Relaxed crystal structures

ScGe (Cmcm), relaxed in PBE:
{"group": "Cmcm", "cell": {"a": 4.029, "b": 10.128, "c": 3.785}, "sites": [["Sc", "4c", 0, 0.1361, 0.25], ["Ge", "4c", 0, 0.4097, 0.25]]}

Ti5GeSi2 (Cmcm), relaxed in PBE:
{"group": "Cmcm", "cell": {"a": 13.027, "b": 7.49, "c": 5.163}, "sites": [["Ti", "8e", 0.3313, 0, 0], ["Ti", "4c", 0, 0.2443, 0.25], ["Ti", "8g", 0.1277, 0.8764, 0.25], ["Ge", "4c", 0, 0.6104, 0.25], ["Si", "8g", 0.3045, 0.6967, 0.25]]}

Sc3Ti2GeSi2 (Cmcm), relaxed in PBE:
{"group": "Cmcm", "cell": {"a": 13.499, "b": 7.791, "c": 5.454}, "sites": [["Ti", "8e", 0.3309, 0, 0], ["Sc", "4c", 0, 0.2414, 0.25], ["Sc", "8g", 0.1224, 0.8796, 0.25], ["Ge", "4c", 0, 0.6003, 0.25], ["Si", "8g", 0.2989, 0.7022, 0.25]]}

Sc3Ti2GeSi2 (Cmcm), relaxed in PBE:
{"group": "Cmcm", "cell": {"a": 13.523, "b": 7.679, "c": 5.592}, "sites": [["Sc", "8e", 0.3334, 0, 0], ["Sc", "4c", 0, 0.2293, 0.25], ["Ti", "8g", 0.1298, 0.8765, 0.25], ["Ge", "4c", 0, 0.6249, 0.25], ["Si", "8g", 0.3042, 0.6921, 0.25]]}

Sc4Ti2GeSi3 (Amm2), relaxed in PBE:
{"group": "Amm2", "cell": {"a": 3.905, "b": 9.671, "c": 9.703}, "sites": [["Ge", "2a", 0, 0, 0.128], ["Si", "2a", 0, 0, 0.8687], ["Si", "4d", 0, 0.127, 0.4986], ["Ti", "4d", 0, 0.2523, 0.2496], ["Sc", "2b", 0.5, 0, 0.3268], ["Sc", "2b", 0.5, 0, 0.6727], ["Sc", "4e", 0.5, 0.1757, -0.0037]]}

Sc3Ti2GeSi4 (Cmcm), relaxed in PBE:
{"group": "Cmcm", "cell": {"a": 19.122, "b": 9.722, "c": 3.663}, "sites": [["Sc", "4c", 0, 0.1332, 0.25], ["Ge", "4c", 0, 0.4102, 0.25], ["Sc", "8g", 0.1067, 0.6404, 0.25], ["Si", "8g", 0.1065, 0.9177, 0.25], ["Ti", "8g", 0.2009, 0.1405, 0.25], ["Si", "8g", 0.2073, 0.4149, 0.25]]}

Sc7Ti3Ge2Si8 (Pm), relaxed in PBE:
{"group": "Pm", "cell": {"a": 10.814, "b": 3.679, "c": 9.78, "beta": 116.85}, "sites": [["Sc", "1a", 0, 0, 0.134], ["Ge", "1a", 0.006, 0, 0.4138], ["Sc", "1a", 0.2185, 0, 0.7523], ["Sc", "1a", 0.7965, 0, 0.5398], ["Si", "1a", 0.2133, 0, 0.0247], ["Si", "1a", 0.791, 0, 0.814], ["Sc", "1a", 0.4066, 0, 0.3494], ["Ti", "1a", 0.6046, 0, 0.945], ["Si", "1a", 0.4213, 0, 0.6356], ["Si", "1a", 0.5936, 0, 0.2107], ["Sc", "1b", 0.0014, 0.5, 0.8674], ["Ge", "1b", 0.0069, 0.5, 0.5938], ["Sc", "1b", 0.7945, 0.5, 0.2568], ["Sc", "1b", 0.2178, 0.5, 0.4734], ["Si", "1b", 0.7906, 0.5, 0.9782], ["Si", "1b", 0.2079, 0.5, 0.1856], ["Ti", "1b", 0.6047, 0.5, 0.6664], ["Ti", "1b", 0.4065, 0.5, 0.0677], ["Si", "1b", 0.5998, 0.5, 0.3833], ["Si", "1b", 0.4204, 0.5, 0.803]]}
